Relaxed point defects in ZnWO4 (P2/c)

Each is one defect in a periodic cell, named by the atoms that it adds and removes. Nearby atoms may have rearranged, and its site needn't be the most stable one. Unless it was free, the lattice is the bulk crystal's, which may come from another functional.

Li in place of one Zn atom (LiO64W16Zn15, charge +1), loosely relaxed in r2SCAN:
96
Lattice="9.3493 -5.7253 0.0029 -9.3493 -5.7253 -0.0029 0.1015 -5.7253 -9.8238" pbc="T T T"
O -3.242 -14.901 -9.534
O -3.283 -9.202 -9.523
O 1.433 -9.185 -9.523
O -3.452 -12.167 -9.369
O 5.866 -12.171 -9.359
O 1.317 -12.06 -9.368
O 1.254 -6.418 -9.353
W -2.259 -13.273 -8.599
W 2.483 -13.198 -8.643
Zn -4.596 -10.439 -8.591
Zn 0.092 -10.383 -8.606
Zn 4.811 -10.391 -8.6
W -2.256 -7.544 -8.616
W 2.417 -7.527 -8.605
Li -0.03 -16.277 -8.481
O 1.002 -14.52 -8.536
O -1.053 -12.147 -7.882
O -1.096 -6.445 -7.851
O -5.732 -12.155 -7.849
O 3.629 -12.157 -7.769
O -1.33 -14.912 -7.689
O -5.934 -9.165 -7.663
O -1.248 -9.19 -7.711
O 3.433 -9.218 -7.691
O 1.219 -13.861 -7.194
O -3.283 -8.006 -7.066
O 1.387 -8.007 -7.07
O 6.046 -7.951 -7.059
O 1.213 -10.791 -6.884
O 5.867 -10.751 -6.883
O -3.462 -10.746 -6.901
O 1.289 -5.104 -6.789
W -2.28 -9.618 -6.169
W 2.409 -9.65 -6.168
W 7.084 -9.636 -6.165
Zn 0.057 -6.728 -6.192
Zn -0.058 -12.387 -6.123
W -6.88 -9.714 -6.105
Zn -4.581 -6.796 -6.133
Zn 4.766 -6.751 -6.137
O -1.087 -10.726 -5.395
O 3.585 -10.737 -5.389
O -1.081 -5.016 -5.39
O -5.689 -10.798 -5.332
O -5.988 -7.978 -5.274
O -1.232 -7.983 -5.25
O 3.384 -7.956 -5.265
O 8.085 -7.978 -5.232
O -7.963 -9.198 -4.616
O -3.286 -9.166 -4.622
O 1.386 -9.184 -4.582
O 6.045 -9.158 -4.611
O 1.168 -12.151 -4.457
O -3.454 -6.451 -4.469
O 1.179 -6.379 -4.423
O 5.87 -6.415 -4.406
Zn 4.892 -10.55 -3.787
W 2.342 -7.529 -3.767
Zn -4.571 -10.366 -3.676
Zn 0.026 -10.433 -3.695
W -2.243 -7.552 -3.697
W -7.003 -7.546 -3.698
W 7.054 -7.549 -3.685
Zn 0.029 -4.653 -3.689
O -1.093 -12.17 -2.936
O 3.519 -9.341 -2.923
O -5.796 -6.451 -2.934
O 3.554 -6.538 -2.901
O -1.069 -6.427 -2.942
O -5.962 -9.197 -2.785
O -1.25 -9.177 -2.79
O -1.312 -3.474 -2.773
O -3.299 -7.98 -2.183
O 1.331 -2.26 -2.161
O 1.398 -8.049 -2.122
O 6.006 -7.998 -2.139
O 1.176 -10.71 -1.957
O -3.519 -5.053 -1.972
O 1.175 -5.02 -1.979
O 5.864 -4.98 -1.997
W 2.514 -9.624 -1.492
Zn -4.634 -6.821 -1.253
Zn 4.808 -6.627 -1.304
W -2.261 -9.617 -1.221
Zn 0.005 -6.699 -1.221
W -2.342 -3.917 -1.229
W 2.374 -3.909 -1.23
Zn 0.012 -1.009 -1.195
O -1.121 -10.755 -0.502
O -1.131 -5.012 -0.481
O 3.556 -5.044 -0.48
O -5.87 -4.949 -0.435
O 3.207 -8.092 -0.337
O -1.299 -7.972 -0.339
O -1.333 -2.261 -0.324
O 3.358 -2.262 -0.329
